Relaxed structures from a DFT study of an N dangling bond (backed by two Si) near the interface of Si3N4 on Si(001)

They can include metastable forms and reference structures, such as a clean host or a free molecule. Learned potentials proposed many of the starting structures, and made any amorphous part.

A reaction's end (H19N72Si163, charge +1), relaxed in r2SCAN:
254
Lattice="11.5491 0 0 0 11.5491 0 0.5542 0.4135 28.1478" pbc="T T T"
N 6.891 3.56 0.01
Si 6.572 8.969 0.019
N 11.448 5.018 0.131
N 6.588 10.655 0.143
H 0.089 6.01 0.226
N 4.058 3.924 0.467
N 4.157 0.207 0.586
Si 9.73 0.442 0.788
Si 9.937 4.551 0.944
Si 9.723 8.476 0.934
Si 2.502 3.444 1.133
Si 5.668 3.808 1.193
Si 2.551 11.519 1.24
Si 2.824 7.723 1.326
Si 5.656 11.418 1.405
Si 5.225 7.845 1.53
Si 9.969 2.363 2.23
Si 2.139 5.662 2.346
Si 9.77 6.393 2.376
Si 5.892 5.817 2.497
Si 9.643 10.172 2.508
Si 6.006 1.925 2.567
Si 2.164 9.628 2.587
Si 2.278 1.809 2.718
Si 5.719 9.676 2.931
Si 8.04 2.162 3.73
Si 0.19 6.044 3.689
Si 0.211 2.146 3.79
Si 7.878 6.053 3.766
Si 0.103 9.876 3.776
Si 3.979 5.771 3.887
Si 7.819 9.856 3.959
Si 4.163 1.937 4.052
Si 3.842 9.743 4.222
Si 0.182 4.111 5.121
Si 7.931 4.083 5.122
Si 0.167 0.225 5.204
Si 7.899 0.276 5.237
Si 0.165 7.916 5.152
Si 7.856 7.886 5.248
Si 4.051 3.93 5.308
Si 3.962 7.696 5.322
Si 4.012 0.125 5.498
Si 9.829 4.059 6.523
Si 9.811 0.181 6.609
Si 2.068 4.032 6.569
Si 6.026 4.032 6.566
Si 2.025 7.85 6.612
Si 5.936 7.842 6.606
Si 9.807 7.861 6.559
Si 2.017 0.206 6.69
Si 6.017 0.186 6.69
Si 9.811 2.151 7.927
Si 9.809 5.95 7.946
Si 5.978 2.146 7.986
Si 2.039 2.154 7.991
Si 2.057 5.934 7.964
Si 5.966 5.93 7.967
Si 2.071 9.773 7.976
Si 5.976 9.759 7.982
Si 9.809 9.773 7.96
Si 4.009 2.156 9.297
Si 7.908 2.151 9.323
Si 11.71 5.939 9.341
Si 4.009 5.961 9.29
Si 7.887 5.951 9.321
Si 7.887 9.739 9.347
Si 4.021 9.773 9.308
Si 11.687 2.153 9.353
Si 11.717 9.746 9.355
Si 4.015 0.185 10.593
Si 7.889 0.184 10.609
Si 11.719 0.179 10.628
Si 3.995 4.07 10.68
Si 7.874 4.063 10.721
Si 11.716 4.063 10.743
Si 4.013 7.849 10.701
Si 7.87 7.822 10.746
Si 11.73 7.824 10.751
Si 5.944 0.223 11.925
Si 2.105 0.205 11.959
Si 5.908 4.088 12.046
Si 9.799 11.673 11.969
Si 2.11 4.083 12.098
Si 9.795 4.075 12.094
Si 2.121 7.83 12.127
Si 5.913 7.827 12.104
Si 9.798 7.784 12.113
Si 2.144 2.105 13.349
Si 5.873 2.126 13.313
Si 9.805 2.061 13.268
Si 2.072 9.858 13.331
Si 5.971 9.868 13.277
Si 9.796 9.762 13.353
Si 2.141 5.931 13.604
Si 5.875 5.912 13.563
Si 9.801 5.918 13.596
Si 7.845 2.024 14.531
Si 11.732 2.028 14.599
Si 4.043 10.022 14.583
Si 7.857 9.738 14.676
Si 11.709 9.777 14.716
Si 4.018 2.199 14.8
Si 7.805 5.843 14.921
Si 11.765 5.921 14.991
Si 4.022 5.919 15.127
Si 7.854 11.718 15.917
Si 4.118 8.214 15.975
Si 11.63 11.728 16.016
Si 4.011 0.284 16.13
Si 7.87 3.742 16.081
Si 11.72 3.793 16.104
Si 7.773 7.865 16.139
Si 11.837 7.977 16.242
Si 3.993 3.802 16.593
H 9.607 9.79 17.102
Si 9.681 0.685 17.291
Si 9.801 3.161 17.294
Si 9.739 8.305 17.304
Si 2.358 8.676 17.404
Si 6.033 11.702 17.402
Si 1.981 11.787 17.417
Si 5.907 8.523 17.468
Si 6.182 3.209 17.657
Si 1.797 3.298 17.761
N 6.078 10.128 18.171
N 2.095 10.243 18.256
N 6.298 1.544 18.458
N 1.596 1.629 18.491
N 2.765 7.426 18.543
N 5.652 7.369 18.731
H 6.396 6.684 18.839
N 9.813 3.992 18.872
N 6.659 4.324 18.943
H 11.586 7.169 18.887
H 6.769 10.088 18.932
N 1.334 4.498 18.968
N 4.019 5.09 19.425
Si 4.178 6.824 19.409
N 11.12 9.893 19.428
Si 9.909 11.152 19.412
Si 1.349 7.322 19.544
Si 9.811 8.714 19.608
Si 8.236 4.058 19.685
Si 11.325 4.231 19.799
Si 1.229 10.146 19.801
Si 0.75 1.358 20.082
N 8.727 10.071 20.102
Si 6.449 1.683 20.237
Si 5.377 4.297 20.188
N 10.639 0.857 20.253
Si 2.479 4.888 20.275
H 10.014 1.626 20.477
N 1.626 8.726 20.543
N 7.859 2.611 20.623
N 5.127 2.697 20.696
N 0.464 2.904 20.694
N 1.749 6.328 20.819
N 1.579 11.529 20.814
H 3.998 10.252 20.854
N 9.297 7.762 20.967
N 8.4 5.051 21.068
H 6.109 8.613 21.072
N 4.158 7.179 21.175
N 10.952 5.061 21.289
N 5.991 0.544 21.496
Si 2.581 7.727 21.528
N 5.783 5.118 21.641
H 6.577 5.744 21.613
Si 8.342 9.21 21.593
Si 9.595 6.149 21.669
N 6.617 9.205 21.727
N 3.114 4.377 21.814
N 3.982 10.382 21.867
Si 8.34 3.589 22.027
Si 11.199 3.459 22.105
Si 4.897 1.787 22.154
Si 4.306 5.713 22.212
Si 2.661 11.471 22.23
Si 5.693 10.555 22.282
N 3.182 1.572 22.352
N 9.749 2.807 22.545
H 11.627 8.802 22.514
Si 2.522 3.107 22.834
H 11.037 11.634 22.794
N 11.326 7.989 23.041
N 2.421 8.072 23.114
N 0.852 3.051 23.219
N 8.97 9.548 23.212
N 9.288 6.463 23.391
N 7.89 3.948 23.643
N 8.191 0.902 23.766
N 5.45 2.014 23.817
Si 9.829 8.107 23.806
N 2.117 10.836 23.808
N 10.916 11.501 23.797
N 4.243 5.947 23.92
Si 1.111 7.423 23.927
N 6.013 10.797 23.997
N 1.376 5.783 24.094
Si 9.233 11.117 24.127
Si 8.876 2.481 24.197
H 4.436 7.902 24.248
Si 2.675 9.241 24.315
Si 6.594 0.842 24.425
N 3.11 3.524 24.375
Si 8.381 5.387 24.437
H 0.613 5.261 24.515
Si 2.847 5.197 24.742
N 4.296 8.797 24.709
Si 12.009 2.743 24.835
Si 0.809 11.543 24.761
N 7.048 6.366 24.894
Si 5.527 5.641 25.017
N 10.341 2.496 25.062
Si 4.494 2.788 25.066
N 1.411 8.426 25.325
Si 5.536 9.766 25.293
N 1.322 1.481 25.532
H 8.108 2.542 25.519
N 10.102 8.412 25.541
N 5.267 4.136 25.794
N 8.84 10.87 25.837
N 11.963 4.083 25.922
N 9.155 4.949 25.97
N 11.906 10.714 26.141
N 6.536 0.907 26.185
Si 10.304 3.724 26.207
Si 11.666 9.037 26.239
N 3.941 1.728 26.326
N 6.987 8.871 26.3
Si 8.834 9.26 26.328
N 2.835 5.328 26.49
Si 6.773 7.102 26.451
N 5.21 6.515 26.59
N 4.709 10.532 26.554
Si 2.319 1.716 26.929
Si 8.006 0.407 26.996
Si 5.015 0.591 26.996
H 3.957 9.998 26.966
Si 4.463 5.055 27.063
Si 1.438 4.571 27.159
H 10.177 3.308 27.622
Si 8.604 5.114 27.625
N 7.803 6.608 27.698
Si 12.017 11.064 27.81
N 9.029 1.315 27.941
N 2.074 3.176 27.948
H 7.745 3 28.044
N 8.86 9.027 28.049
N 11.622 9.242 28.022
N 2.039 11.889 28.009
H 8.42 7.333 28.05
H 2.976 8.312 28.05

A reaction's end (H19N72Si163, charge +1), relaxed in r2SCAN:
254
Lattice="11.5491 0 0 0 11.5491 0 0.5542 0.4135 28.1478" pbc="T T T"
Si 6.578 8.953 0.036
N 11.418 4.985 0.14
H 0.01 5.988 0.196
N 6.584 10.641 0.155
N 4.025 3.923 0.483
N 4.16 0.207 0.585
Si 9.756 0.398 0.805
Si 9.731 8.463 0.942
Si 9.912 4.496 0.963
Si 2.481 3.436 1.146
Si 5.667 3.804 1.153
Si 2.556 11.513 1.241
Si 2.821 7.721 1.327
Si 5.657 11.425 1.41
Si 5.224 7.839 1.545
Si 9.966 2.335 2.239
Si 2.121 5.665 2.348
Si 9.745 6.375 2.368
Si 5.858 5.809 2.523
Si 9.642 10.162 2.517
Si 6.021 1.933 2.554
Si 2.162 9.624 2.586
Si 2.273 1.798 2.724
Si 5.714 9.68 2.938
Si 8.039 2.149 3.733
Si 0.172 6.031 3.686
Si 0.208 2.133 3.799
Si 7.859 6.039 3.764
Si 0.102 9.867 3.781
Si 3.956 5.78 3.901
Si 4.173 1.943 4.041
Si 7.816 9.841 3.961
Si 3.838 9.743 4.225
Si 0.175 4.102 5.12
Si 7.927 4.075 5.122
Si 0.151 7.91 5.149
Si 0.163 0.215 5.208
Si 7.895 0.264 5.238
Si 4.041 3.929 5.307
Si 3.944 7.701 5.332
Si 7.846 7.877 5.251
Si 4.009 0.13 5.493
Si 9.824 4.051 6.523
Si 9.807 0.173 6.61
Si 2.061 4.024 6.57
Si 6.019 4.027 6.563
Si 2.01 7.844 6.617
Si 5.926 7.832 6.606
Si 9.8 7.851 6.559
Si 2.015 0.204 6.69
Si 6.012 0.181 6.688
Si 9.808 2.145 7.925
Si 9.803 5.943 7.944
Si 2.034 2.149 7.993
Si 5.973 2.142 7.982
Si 2.048 5.927 7.962
Si 5.959 5.923 7.966
Si 2.064 9.77 7.975
Si 5.969 9.752 7.979
Si 9.801 9.766 7.958
Si 7.904 2.146 9.32
Si 4.005 2.151 9.296
Si 7.881 5.945 9.318
Si 11.705 5.931 9.34
Si 4.002 5.954 9.288
Si 7.88 9.734 9.345
Si 4.015 9.767 9.305
Si 11.682 2.147 9.354
Si 11.711 9.743 9.353
Si 4.012 0.18 10.591
Si 7.885 0.18 10.605
Si 11.712 0.173 10.628
Si 3.991 4.066 10.679
Si 7.871 4.06 10.717
Si 11.711 4.059 10.742
Si 4.009 7.843 10.698
Si 7.865 7.817 10.742
Si 11.724 7.819 10.746
Si 5.942 0.218 11.922
Si 2.101 0.2 11.955
Si 5.907 4.084 12.043
Si 9.794 11.667 11.968
Si 2.106 4.079 12.096
Si 9.791 4.069 12.091
Si 2.116 7.828 12.122
Si 5.911 7.825 12.101
Si 9.793 7.782 12.109
Si 2.142 2.101 13.346
Si 5.874 2.123 13.308
Si 9.801 2.057 13.265
Si 2.07 9.853 13.329
Si 5.971 9.866 13.275
Si 9.792 9.757 13.354
Si 2.137 5.93 13.6
Si 5.875 5.911 13.559
Si 9.798 5.917 13.591
Si 7.845 2.019 14.527
Si 11.728 2.022 14.591
Si 4.042 10.019 14.575
Si 7.856 9.736 14.677
Si 11.706 9.776 14.714
Si 4.019 2.195 14.79
Si 7.805 5.845 14.919
Si 11.761 5.923 14.985
Si 4.022 5.924 15.117
Si 7.849 11.718 15.919
Si 4.12 8.217 15.974
Si 11.637 11.726 16.017
Si 4.013 0.281 16.122
Si 7.867 3.741 16.073
Si 11.72 3.792 16.092
Si 7.771 7.865 16.144
Si 11.84 7.977 16.243
Si 3.994 3.807 16.573
H 9.612 9.79 17.112
Si 9.682 0.683 17.281
Si 9.8 3.157 17.278
Si 9.741 8.303 17.303
Si 2.362 8.681 17.401
Si 6.029 11.703 17.393
Si 1.991 11.79 17.403
Si 5.907 8.529 17.468
Si 6.173 3.219 17.644
Si 1.809 3.312 17.735
N 6.074 10.133 18.177
N 2.11 10.249 18.256
N 1.625 1.643 18.478
N 6.281 1.553 18.454
N 2.771 7.435 18.549
N 5.657 7.375 18.74
H 6.386 6.67 18.811
N 9.814 4 18.863
N 6.652 4.34 18.935
N 1.342 4.527 18.939
H 11.586 7.183 18.899
H 6.791 10.097 18.914
N 4.022 5.097 19.435
Si 4.181 6.831 19.411
N 11.133 9.901 19.432
Si 9.928 11.165 19.4
Si 1.355 7.332 19.544
Si 9.823 8.726 19.605
Si 8.232 4.075 19.658
Si 11.337 4.251 19.76
Si 1.245 10.153 19.795
Si 0.785 1.372 20.055
N 8.746 10.089 20.109
N 10.671 0.88 20.221
Si 6.427 1.69 20.221
Si 5.377 4.304 20.19
Si 2.477 4.891 20.27
H 10.051 1.657 20.423
N 7.834 2.631 20.604
N 1.634 8.735 20.55
N 5.114 2.707 20.701
N 0.515 2.931 20.662
N 1.751 6.333 20.819
N 1.595 11.539 20.808
H 4.002 10.257 20.861
N 9.306 7.774 20.972
H 6.134 8.652 21.035
N 8.403 5.065 21.061
N 4.164 7.173 21.184
N 10.957 5.071 21.268
N 6.001 0.562 21.504
Si 2.587 7.727 21.529
H 6.527 5.799 21.605
Si 8.354 9.226 21.589
N 5.79 5.107 21.664
Si 9.602 6.164 21.668
N 6.629 9.219 21.722
N 3.099 4.376 21.819
N 3.991 10.394 21.874
Si 11.253 3.49 22.05
Si 8.316 3.61 21.98
Si 4.895 1.797 22.16
Si 4.295 5.705 22.221
Si 2.661 11.475 22.231
Si 5.703 10.566 22.281
N 3.18 1.576 22.366
N 9.787 2.774 22.374
H 11.624 8.773 22.48
Si 2.511 3.107 22.842
H 11.042 11.586 22.802
N 11.325 7.983 23.041
N 2.423 8.074 23.115
N 0.826 3.046 23.224
N 8.978 9.56 23.214
N 9.29 6.449 23.395
N 8.014 3.858 23.679
N 5.45 2.029 23.824
Si 9.831 8.105 23.811
N 2.106 10.837 23.808
N 10.902 11.539 23.811
N 8.218 0.959 23.857
Si 9.094 2.439 23.903
N 4.227 5.942 23.926
Si 1.114 7.426 23.93
N 6.047 10.809 23.991
N 1.364 5.784 24.102
H 4.457 7.927 24.212
Si 9.236 11.101 24.164
Si 2.681 9.243 24.315
Si 6.584 0.857 24.443
N 3.085 3.522 24.384
H 0.6 5.275 24.536
Si 8.409 5.369 24.472
N 4.313 8.813 24.686
Si 11.98 2.748 24.848
Si 2.834 5.198 24.756
Si 0.807 11.54 24.775
N 7.043 6.321 24.882
Si 5.506 5.639 25.029
N 10.274 2.544 25.066
Si 4.471 2.788 25.074
N 1.418 8.427 25.326
Si 5.557 9.77 25.293
N 1.29 1.485 25.54
N 10.107 8.407 25.54
H 7.826 2.848 25.772
N 5.237 4.135 25.796
N 8.824 10.85 25.837
N 11.948 4.079 25.926
N 9.164 4.988 26.007
N 6.546 0.885 26.19
Si 10.288 3.762 26.242
Si 11.673 9.029 26.249
N 11.902 10.708 26.151
N 3.929 1.714 26.317
N 6.988 8.864 26.285
Si 8.832 9.245 26.331
Si 6.783 7.093 26.444
H 7.614 3.028 26.463
N 2.822 5.33 26.501
N 4.712 10.533 26.543
N 5.215 6.512 26.594
Si 2.312 1.707 26.936
Si 5.016 0.588 27
H 3.963 9.993 26.954
Si 8.012 11.932 27.031
Si 4.457 5.054 27.082
Si 1.429 4.559 27.17
H 10.177 3.279 27.633
Si 8.519 5.098 27.67
N 7.848 6.664 27.67
Si 12.033 11.046 27.828
N 9.115 1.249 27.896
N 2.06 3.161 27.949
H 8.516 7.374 27.947
H 2.981 8.318 28.049
N 8.873 9.049 28.05
N 11.635 9.219 28.026
N 2.057 11.871 27.997
N 7.342 4.027 28.107

A reaction's end (H19N72Si163, charge +1), relaxed in r2SCAN:
254
Lattice="11.5491 0 0 0 11.5491 0 0.5542 0.4135 28.1478" pbc="T T T"
Si 6.574 8.938 0.046
H 8.05 1.737 0.094
N 11.35 5.01 0.072
N 6.571 10.634 0.123
H 0.064 5.965 0.287
N 4.019 3.918 0.461
N 4.155 0.214 0.571
Si 9.796 0.401 0.872
Si 9.889 4.529 0.985
Si 9.734 8.45 0.968
Si 2.458 3.455 1.146
Si 5.62 3.783 1.193
Si 2.546 11.512 1.242
Si 2.816 7.718 1.314
Si 5.638 11.402 1.417
Si 5.213 7.821 1.536
Si 9.968 2.359 2.246
Si 2.123 5.66 2.336
Si 9.768 6.37 2.376
Si 5.903 5.797 2.493
Si 9.635 10.157 2.509
Si 5.989 1.913 2.57
Si 2.168 9.626 2.572
Si 2.264 1.798 2.704
Si 5.715 9.663 2.926
Si 8.024 2.154 3.737
Si 0.186 6.045 3.698
Si 0.209 2.136 3.804
Si 7.875 6.047 3.776
Si 0.115 9.874 3.78
Si 3.974 5.754 3.872
Si 7.813 9.844 3.964
Si 4.143 1.922 4.055
Si 3.84 9.723 4.221
Si 0.181 4.104 5.115
Si 7.929 4.077 5.123
Si 0.166 7.912 5.145
Si 0.164 0.213 5.207
Si 7.889 0.264 5.237
Si 7.852 7.88 5.248
Si 4.048 3.92 5.299
Si 3.953 7.684 5.311
Si 4.005 0.112 5.492
Si 9.828 4.054 6.522
Si 9.806 0.173 6.609
Si 2.064 4.024 6.564
Si 6.018 4.025 6.563
Si 2.025 7.835 6.61
Si 5.927 7.831 6.601
Si 9.809 7.853 6.558
Si 2.016 0.195 6.693
Si 6.006 0.18 6.691
Si 9.81 2.146 7.922
Si 9.811 5.944 7.941
Si 2.038 2.148 7.989
Si 5.975 2.142 7.984
Si 2.053 5.925 7.961
Si 5.966 5.926 7.962
Si 5.969 9.748 7.978
Si 2.067 9.757 7.975
Si 9.804 9.762 7.957
Si 7.907 2.146 9.321
Si 4.006 2.151 9.299
Si 7.885 5.944 9.316
Si 11.711 5.928 9.34
Si 4.006 5.952 9.288
Si 7.881 9.733 9.343
Si 4.017 9.769 9.309
Si 11.686 2.147 9.352
Si 11.716 9.739 9.353
Si 4.014 0.18 10.597
Si 7.889 0.179 10.605
Si 11.715 0.171 10.627
Si 3.996 4.067 10.684
Si 7.878 4.063 10.718
Si 11.714 4.057 10.745
Si 4.013 7.841 10.701
Si 7.87 7.814 10.743
Si 11.725 7.813 10.749
Si 5.947 0.219 11.923
Si 2.102 0.201 11.959
Si 5.912 4.083 12.045
Si 9.797 11.668 11.967
Si 2.109 4.078 12.1
Si 9.796 4.069 12.094
Si 2.117 7.828 12.124
Si 5.915 7.826 12.103
Si 9.795 7.781 12.11
Si 5.881 2.124 13.313
Si 9.805 2.055 13.267
Si 2.072 9.853 13.333
Si 5.974 9.868 13.279
Si 2.144 2.1 13.354
Si 9.795 9.755 13.356
Si 2.139 5.93 13.604
Si 5.88 5.911 13.562
Si 9.801 5.916 13.596
Si 7.852 2.018 14.528
Si 11.726 2.021 14.594
Si 4.045 10.02 14.574
Si 7.861 9.737 14.678
Si 11.706 9.777 14.717
Si 4.025 2.191 14.79
Si 7.809 5.846 14.921
Si 11.761 5.926 14.989
Si 4.025 5.926 15.117
Si 7.849 11.719 15.925
Si 4.121 8.221 15.977
Si 11.642 11.725 16.023
Si 4.013 0.279 16.127
Si 7.87 3.742 16.074
Si 11.72 3.791 16.095
Si 7.769 7.866 16.149
Si 11.839 7.978 16.25
Si 3.998 3.806 16.569
H 9.611 9.79 17.14
Si 9.682 0.681 17.285
Si 9.8 3.155 17.279
Si 9.739 8.301 17.31
Si 2.359 8.682 17.399
Si 6.029 11.701 17.389
Si 1.992 11.789 17.4
Si 5.908 8.532 17.468
Si 6.175 3.221 17.639
Si 1.814 3.312 17.729
N 6.074 10.134 18.186
N 2.11 10.249 18.264
N 1.631 1.644 18.482
N 6.283 1.552 18.455
N 2.775 7.439 18.557
N 5.664 7.38 18.748
H 6.385 6.665 18.8
N 9.813 4.002 18.87
N 6.657 4.34 18.942
N 1.347 4.532 18.938
H 11.584 7.183 18.911
H 6.811 10.098 18.901
N 4.027 5.105 19.441
Si 4.186 6.838 19.409
N 11.131 9.894 19.45
Si 9.928 11.161 19.403
Si 1.357 7.336 19.546
Si 9.823 8.718 19.616
Si 8.235 4.073 19.663
Si 11.34 4.255 19.751
Si 1.246 10.152 19.794
Si 0.786 1.372 20.046
N 8.748 10.083 20.129
N 10.673 0.874 20.232
Si 6.425 1.69 20.21
Si 5.381 4.307 20.185
Si 2.479 4.897 20.262
H 10.052 1.661 20.387
N 7.834 2.623 20.61
N 1.634 8.737 20.559
N 5.114 2.71 20.697
N 0.511 2.931 20.653
N 1.753 6.335 20.824
N 1.595 11.54 20.811
H 4.008 10.24 20.877
N 9.302 7.768 20.996
N 8.399 5.053 21.082
H 6.131 8.662 21.053
N 4.168 7.177 21.191
N 10.959 5.073 21.267
N 6.005 0.571 21.511
Si 2.589 7.728 21.529
H 6.522 5.8 21.604
Si 8.352 9.222 21.6
N 5.792 5.102 21.671
Si 9.602 6.153 21.675
N 6.627 9.221 21.747
N 3.098 4.378 21.816
N 3.997 10.4 21.886
Si 11.255 3.491 22.035
Si 8.303 3.593 21.985
Si 4.891 1.803 22.148
Si 4.294 5.706 22.212
Si 2.66 11.478 22.223
Si 5.708 10.58 22.286
N 3.18 1.579 22.367
N 9.79 2.784 22.381
H 11.599 8.758 22.459
Si 2.509 3.11 22.831
H 11.03 11.575 22.795
N 11.316 7.986 23.052
N 2.424 8.081 23.117
N 0.824 3.038 23.211
N 8.965 9.546 23.243
N 9.297 6.42 23.418
N 7.993 3.809 23.704
N 5.443 2.045 23.817
Si 9.825 8.089 23.824
N 2.109 10.841 23.807
N 10.899 11.53 23.807
N 8.229 0.948 23.866
Si 9.112 2.421 23.896
N 4.222 5.942 23.924
Si 1.112 7.437 23.927
N 6.06 10.834 24.005
N 1.358 5.794 24.081
H 4.453 7.928 24.225
Si 9.24 11.086 24.171
Si 2.682 9.249 24.314
Si 6.589 0.894 24.429
N 3.075 3.532 24.379
H 0.587 5.275 24.488
Si 8.391 5.33 24.463
Si 2.819 5.208 24.742
N 4.316 8.819 24.693
Si 11.988 2.739 24.83
Si 0.809 11.538 24.765
N 7.042 6.298 24.886
Si 5.496 5.638 25.022
N 10.277 2.505 25.076
Si 4.457 2.798 25.063
N 1.42 8.431 25.329
Si 5.568 9.771 25.277
N 1.292 1.483 25.533
N 10.108 8.398 25.555
N 5.242 4.131 25.805
N 11.951 4.088 25.884
N 8.837 10.849 25.875
N 9.102 4.874 26.006
N 11.89 10.71 26.138
N 6.582 1.034 26.194
Si 10.316 3.737 26.231
N 3.923 1.732 26.314
N 7.001 8.846 26.276
Si 11.677 9.029 26.255
Si 6.779 7.082 26.44
Si 8.834 9.221 26.355
N 2.805 5.344 26.489
N 4.768 10.577 26.52
N 5.205 6.516 26.582
Si 2.301 1.718 26.937
Si 5.026 0.632 27
H 4.072 10.025 27.004
Si 7.97 11.895 27.001
Si 4.427 5.073 27.076
H 6.899 3.465 27.24
Si 1.404 4.575 27.154
H 10.293 3.275 27.62
Si 8.55 5.078 27.661
N 7.829 6.612 27.671
Si 12.023 11.055 27.809
N 9.06 1.298 27.909
N 2.041 3.179 27.933
N 7.311 3.945 28.04
H 8.45 7.332 28.028
H 2.995 8.322 28.03
N 11.621 9.248 28.029
N 2.037 11.879 27.994
N 8.862 9.016 28.066
